Relaxed structures: RuAl(110) on LaOCl(001) (matlockite structure)

The metal film is strained to fit the substrate, and the learned potential PET-MAD placed it. DFT then relaxed the substrate's upper half and the film's two nearest planes, with the rest of the film rigid.

The substrate's slab alone (12 Cl, 12 La and 12 O atoms), relaxed in r2SCAN+rVV10:
36
Lattice="4.1015 4.1015 0 -8.203 4.1015 0 0 0 31.877" pbc="T T F"
Cl -6.153 4.1 5.5
Cl -2.052 4.1 5.5
Cl 2.05 4.1 5.5
La -0.001 2.05 6.896
La -4.103 6.151 6.896
La -0.002 6.151 6.896
O -2.053 2.05 8.108
O 2.049 2.05 8.108
O -4.103 4.1 8.108
O -0.002 4.1 8.108
O 4.1 4.1 8.108
O -2.053 6.151 8.108
La -6.154 4.1 9.319
La -2.052 4.1 9.319
La 2.049 4.1 9.319
Cl -4.101 2.051 10.651
Cl 0 2.051 10.651
Cl -4.101 6.152 10.651
Cl -6.152 4.101 12.461
Cl -2.051 4.101 12.461
Cl 2.051 4.101 12.461
La -0.002 2.05 13.79
La -4.103 6.152 13.79
La -0.002 6.152 13.79
O -2.053 2.05 15.001
O 2.049 2.05 15.001
O -4.103 4.101 15
O -0.002 4.101 15
O 4.1 4.101 15
O -2.053 6.151 15.001
La -6.154 4.101 16.211
La -2.052 4.101 16.211
La 2.049 4.101 16.211
Cl -0.001 2.05 17.608
Cl -4.103 6.151 17.608
Cl -0.001 6.151 17.608

The strained film alone (16 Al and 16 Ru atoms), relaxed in r2SCAN+rVV10:
32
Lattice="4.1015 4.1015 0 -8.203 4.1015 0 0 0 31.877" pbc="T T F"
Al -3.063 2.176 19.833
Al -1.012 4.226 19.833
Al -6.139 5.252 19.833
Al -4.088 7.302 19.833
Ru -0.499 1.663 19.85
Ru 1.552 3.713 19.85
Ru -3.575 4.739 19.85
Ru -1.525 6.79 19.85
Al 0.527 2.687 21.943
Ru -2.037 3.2 21.939
Al -4.6 3.713 21.943
Ru -7.164 4.226 21.939
Al 2.577 4.738 21.943
Ru 0.014 5.251 21.939
Al -2.55 5.764 21.943
Ru -5.113 6.276 21.939
Ru -0.499 1.662 24.03
Al -3.062 2.175 24.03
Ru 1.552 3.713 24.03
Al -1.012 4.226 24.03
Ru -3.575 4.739 24.03
Al -6.139 5.251 24.03
Ru -1.524 6.789 24.03
Al -4.088 7.302 24.03
Al 0.526 2.688 26.135
Ru -2.037 3.2 26.135
Al -4.6 3.713 26.135
Ru -7.164 4.226 26.135
Al 2.577 4.739 26.135
Ru 0.014 5.251 26.135
Al -2.55 5.764 26.135
Ru -5.113 6.277 26.135
